Relaxed crystal structures

SrNi2(PO4)2·2H2O (C2/m), relaxed in r2SCAN+U:
{"group": "C2/m", "cell": {"a": 8.923, "b": 6.009, "c": 7.401, "beta": 114.22}, "sites": [["Sr", "2a", 0, 0, 0], ["Ni", "4f", 0.25, 0.25, 0.5], ["H", "4i", 0.0753, 0, 0.6351], ["H", "4i", 0.2544, 0, 0.7907], ["P", "4i", 0.4127, 0, 0.2227], ["O", "4i", 0.1852, 0, 0.6393], ["O", "4i", 0.2969, 0, 0.0036], ["O", "4i", 0.2978, 0, 0.3367], ["O", "8j", 0.0203, 0.2879, 0.2747]]}
